Relaxed point defects in ErNi2Al3 (P6/mmm)

Each is one defect in a periodic cell, named by the atoms that it adds and removes. Nearby atoms may have rearranged, and its site needn't be the most stable one. Unless it was free, the lattice is the bulk crystal's, which may come from another functional.

One interstitial Cl atom (Al36ClEr12Ni24), relaxed in r2SCAN with the lattice free:
73
Lattice="4.4688 7.7402 0 4.4688 -7.7402 0 0 0 -16.2193" pbc="T T T"
Al 3.091 -5.35 -14.196
Er 4.471 -2.581 -14.196
Al 1.382 -2.391 -14.196
Cl 0.002 -0.001 -14.196
Al 2.762 -0.001 -14.196
Al 6.179 -0.001 -14.196
Al 1.382 2.39 -14.196
Er 4.471 2.579 -14.196
Al 3.091 5.349 -14.196
Ni 4.471 -4.928 -12.149
Al 2.236 -3.871 -12.126
Ni 2.438 -1.407 -12.149
Ni 6.504 -1.407 -12.149
Al 4.471 -0.001 -12.126
Ni 2.438 1.406 -12.149
Ni 6.504 1.406 -12.149
Al 2.236 3.869 -12.126
Ni 4.471 4.927 -12.149
Er 0.002 -0.001 -11.766
Al 3.136 -5.429 -10.112
Er 4.471 -2.581 -10.127
Al 1.337 -2.313 -10.112
Al 2.672 -0.001 -10.112
Al 6.27 -0.001 -10.112
Al 1.337 2.312 -10.112
Er 4.471 2.579 -10.127
Al 3.136 5.427 -10.112
Ni 4.471 -4.939 -8.094
Al 2.236 -3.871 -8.105
Ni 2.429 -1.402 -8.094
Ni 6.513 -1.402 -8.094
Er 0.002 -0.001 -8.077
Al 4.471 -0.001 -8.105
Ni 2.429 1.4 -8.094
Ni 6.513 1.4 -8.094
Al 2.236 3.869 -8.105
Ni 4.471 4.938 -8.094
Al 3.141 -5.437 -6.087
Er 4.471 -2.581 -6.087
Al 1.332 -2.304 -6.087
Al 2.662 -0.001 -6.087
Al 6.28 -0.001 -6.087
Al 1.332 2.303 -6.087
Er 4.471 2.579 -6.087
Al 3.141 5.436 -6.087
Ni 4.471 -4.939 -4.08
Al 2.236 -3.871 -4.069
Ni 2.429 -1.402 -4.08
Ni 6.513 -1.402 -4.08
Er 0.002 -0.001 -4.096
Al 4.471 -0.001 -4.069
Ni 2.429 1.4 -4.08
Ni 6.513 1.4 -4.08
Al 2.236 3.869 -4.069
Ni 4.471 4.938 -4.08
Al 3.136 -5.429 -2.061
Al 1.337 -2.313 -2.061
Al 2.672 -0.001 -2.061
Al 6.27 -0.001 -2.061
Al 1.337 2.312 -2.061
Al 3.136 5.427 -2.061
Er 4.471 -2.581 -2.047
Er 4.471 2.579 -2.047
Er 0.002 -0.001 -0.408
Ni 4.471 -4.928 -0.024
Al 2.236 -3.871 -0.047
Ni 2.438 -1.407 -0.024
Ni 6.504 -1.407 -0.024
Al 4.471 -0.001 -0.047
Ni 2.438 1.406 -0.024
Ni 6.504 1.406 -0.024
Al 2.236 3.869 -0.047
Ni 4.471 4.927 -0.024
